Relaxed structures: R-3m Y2C(0001) on R3m MoS2(0001)

3 cells of Y2C(0001) on 4 of MoS2(0001), with [1-100] along [1-210]; the film is strained by +1.6% and +1.6% in the plane and −0.8% along its normal. The learned potential PET-MAD placed the film on the substrate, for up to three pairs of terminations. DFT then relaxed up to 6 Å on each side of the interface, with the rest of the substrate held and the rest of the film rigid, and the same atoms of each slab alone.

The interface (6 C, 16 Mo, 32 S and 12 Y atoms), relaxed in r2SCAN+rVV10:
66
Lattice="6.3551 0 0 -3.1776 5.5037 0 0 0 46.08" pbc="T T F"
S 1.587 0.926 6.709
S 4.764 0.926 6.709
S -0.002 3.678 6.709
S 3.175 3.678 6.709
Mo -0.002 0.008 8.263
Mo 3.175 0.008 8.263
Mo -1.591 2.76 8.263
Mo 1.586 2.76 8.263
S 1.587 0.927 9.817
S 4.764 0.927 9.817
S -0.002 3.679 9.817
S 3.176 3.679 9.817
S 0 0 12.852
S 3.178 0 12.852
S -1.589 2.752 12.852
S 1.589 2.752 12.852
Mo 0 1.835 14.407
Mo 3.178 1.835 14.407
Mo -1.589 4.586 14.407
Mo 1.589 4.586 14.407
S 0 0 15.962
S 3.178 0 15.962
S -1.589 2.752 15.962
S 1.589 2.752 15.962
S 0 1.835 19.055
S 3.178 1.835 19.055
S -1.589 4.586 19.055
S 1.589 4.586 19.055
Mo 1.589 0.917 20.609
Mo 4.766 0.917 20.609
Mo 0 3.669 20.609
Mo 3.178 3.669 20.609
S 0 1.835 22.164
S 3.178 1.835 22.164
S -1.589 4.586 22.164
S 1.589 4.586 22.164
S 3.167 3.662 25.142
S 4.788 0.932 25.296
S 1.557 0.954 25.318
S 0.019 3.641 25.318
Mo 3.162 0.004 26.818
Mo 4.65 2.851 26.812
Mo 3.198 5.351 26.814
Mo 1.729 2.833 26.858
S 4.797 0.938 28.259
S 1.569 0.927 28.444
S 0.011 3.683 28.441
S 3.228 3.663 28.61
Y 1.602 2.771 30.789
Y -1.565 4.613 30.823
Y 4.774 0.942 30.935
C 2.659 0.952 32.117
C -0.513 2.785 32.112
C 2.667 4.612 32.125
Y 0.554 0.941 33.502
Y 3.712 2.79 33.503
Y 0.536 4.596 33.501
Y 2.64 0.901 36.814
Y -0.538 2.735 36.814
Y 2.64 4.57 36.814
C 0.517 0.901 38.192
C 3.695 2.735 38.192
C 0.517 4.57 38.192
Y 4.758 0.901 39.458
Y 1.58 2.736 39.458
Y -1.597 4.571 39.458

The strained slab of R-3m Y2C(0001) alone (6 C and 12 Y atoms), relaxed in r2SCAN+rVV10:
18
Lattice="6.3551 0 0 -3.1776 5.5037 0 0 0 22.4" pbc="T T F"
Y 4.761 0.938 6.953
Y 1.583 2.772 6.953
Y -1.595 4.607 6.953
C 2.642 0.937 8.13
C -0.536 2.772 8.13
C 2.642 4.606 8.13
Y 0.523 0.937 9.591
Y 3.7 2.772 9.591
Y 0.523 4.606 9.591
Y 2.619 0.926 12.878
Y -0.558 2.76 12.878
Y 2.619 4.595 12.878
C 0.497 0.926 14.256
C 3.674 2.76 14.256
C 0.497 4.595 14.256
Y 4.737 0.926 15.523
Y 1.56 2.761 15.523
Y -1.618 4.596 15.523
